Relaxed structures: ErAs on CdSe(000-1)

The contact is strained to fit the semiconductor's face, in one or more orientations, and the learned potential PET-MAD chose the terminations. DFT then relaxed each cell, with the semiconductor's middle held.

A periodic cell with two interfaces (As12Cd20Er15Se24), relaxed in r2SCAN:
71
Lattice="6.5192 3.7639 0 -6.5192 3.7639 0 0.0141 2.4894 40.7571" pbc="T T T"
Cd -4.346 5.018 1.332
Cd 0 5.019 1.332
Cd 4.346 5.018 1.332
Se -2.173 3.764 2.212
Se 2.173 3.764 2.212
Se 0 7.528 2.212
Cd -2.173 3.764 4.877
Cd 2.173 3.764 4.877
Cd 0 7.528 4.877
Se -4.346 5.018 5.757
Se 0 5.019 5.757
Se 4.346 5.018 5.757
Cd -4.181 4.927 8.424
Cd -0.161 4.926 8.424
Cd 4.348 5.207 8.425
Se 2.174 3.766 9.168
Se 0.004 7.529 9.168
Se -2.171 3.765 9.603
Cd 2.183 3.772 11.734
Cd 0.012 7.535 11.734
Se 4.356 4.877 13.039
Se -4.464 5.106 13.037
Se 0.14 5.106 13.039
Er 0.008 2.5 14.724
Er -2.161 6.262 14.718
Er 2.189 6.264 14.724
As -2.161 3.759 16.162
As 2.187 3.76 16.176
As 0.01 7.524 16.176
Er -4.337 5.019 17.868
Er 0.016 5.019 17.868
Er 4.358 5.014 17.867
As 0.01 2.506 19.384
As -2.161 6.266 19.383
As 2.187 6.27 19.384
Er -2.161 3.763 21.015
Er 2.185 3.763 21.017
Er 0.012 7.527 21.017
As -4.335 5.009 22.579
As 0.012 5.009 22.579
As 4.358 5.008 22.579
Er 0.012 2.502 24.174
Er -2.161 6.266 24.174
Er 2.185 6.266 24.174
As -2.162 3.748 25.757
As 2.184 3.748 25.758
As 0.011 7.512 25.758
Er -4.336 5.005 27.376
Er 0.011 5.005 27.376
Er 4.357 5.004 27.376
Se 0.01 2.49 28.784
Se -2.163 6.254 28.784
Se 2.183 6.254 28.784
Cd 0.013 2.49 31.445
Cd -2.16 6.254 31.445
Cd 2.186 6.254 31.445
Se -2.16 3.746 32.337
Se 2.186 3.746 32.337
Se 0.013 7.51 32.337
Cd -2.159 3.744 35.001
Cd 2.187 3.744 35.001
Cd 0.014 7.508 35.001
Se 0.014 2.489 35.88
Se -2.159 6.253 35.88
Se 2.187 6.253 35.88
Cd 0.014 2.489 38.545
Cd -2.159 6.253 38.545
Cd 2.187 6.253 38.545
Se -2.159 3.744 39.425
Se 2.187 3.744 39.425
Se 0.014 7.508 39.425
